Relaxed point defects in SrCaC2O6 (Pmc21)

Each is one defect in a periodic cell, named by the atoms that it adds and removes. Nearby atoms may have rearranged, and its site needn't be the most stable one. Unless it was free, the lattice is the bulk crystal's, which may come from another functional.

Sr in place of one O atom (C16Ca8O47Sr9, charge +4), loosely relaxed in r2SCAN:
80
Lattice="10.4942 0 0 5.2471 -6.3926 -7.3405 5.2471 6.3926 -7.3405" pbc="T T T"
O 17.243 0.98 -12.579
O 19.482 0.979 -12.578
C 18.362 0.376 -12.387
O 11.983 0.843 -12.312
O 14.244 0.867 -12.327
C 13.119 0.451 -12.065
O 18.361 -0.828 -11.897
O 13.145 -0.856 -11.268
Sr 10.247 -0.722 -11.071
Sr 15.984 -0.715 -11.071
O 9.386 -3.162 -10.969
O 16.847 -3.158 -10.975
O 11.596 3.319 -10.678
O 14.637 3.318 -10.669
O 11.579 -3.171 -10.542
O 14.658 -3.186 -10.538
O 9.402 3.003 -10.54
O 16.831 3.002 -10.535
C 15.638 2.597 -10.25
C 10.596 2.602 -10.25
C 13.127 -0.771 -9.888
O 15.41 1.547 -9.546
O 10.822 1.562 -9.531
O 12.022 -0.755 -9.285
O 14.22 -0.78 -9.26
Ca 13.113 4.015 -9.115
Ca 7.871 -3.445 -8.972
O 6.756 -1.083 -8.896
O 8.986 -1.082 -8.893
C 7.871 -0.456 -8.767
Ca 7.871 3.238 -8.773
Ca 13.118 -3.075 -8.634
O 7.87 0.804 -8.405
O 7.873 -5.618 -7.965
Sr 13.11 1.202 -8
O 13.122 -5.157 -7.944
Sr 5.321 -5.684 -7.283
Sr 10.42 -5.679 -7.291
O 11.651 3.116 -7.255
O 14.587 3.101 -7.267
Sr 5.73 0.566 -7.195
Sr 10.021 0.56 -7.189
O 6.34 -3.394 -7.097
O 9.407 -3.388 -7.104
O 11.569 -2.804 -6.886
O 14.671 -2.814 -6.88
O 6.317 3.04 -6.922
O 9.425 3.036 -6.923
C 5.185 3.657 -6.775
C 10.551 3.663 -6.771
C 10.319 -2.59 -6.65
C 5.426 -2.595 -6.648
O 5.093 4.737 -6.116
O 10.626 4.747 -6.116
O 5.816 -1.609 -5.916
O 9.927 -1.61 -5.91
O 12.016 0.6 -5.728
O 14.222 0.598 -5.727
Ca 7.876 -2.909 -5.253
C 13.118 0.073 -5.295
Ca 13.123 3.426 -5.326
Ca 13.115 -3.28 -5.069
Ca 7.872 3.031 -5
O 6.76 0.89 -4.921
O 8.982 0.888 -4.916
C 7.87 0.283 -4.626
O 13.118 -0.906 -4.467
O 7.868 -0.856 -4.048
Sr 5.136 -0.676 -3.569
Sr 10.607 -0.682 -3.571
C 5.167 2.662 -3.066
C 10.58 2.657 -3.066
O 4.979 1.626 -2.351
O 10.781 1.624 -2.35
O 6.749 -0.478 -1.467
O 8.993 -0.481 -1.467
O 1.506 -1.001 -1.407
O 3.742 -1.002 -1.412
C 2.624 -0.394 -1.168
C 7.872 0.114 -1.203
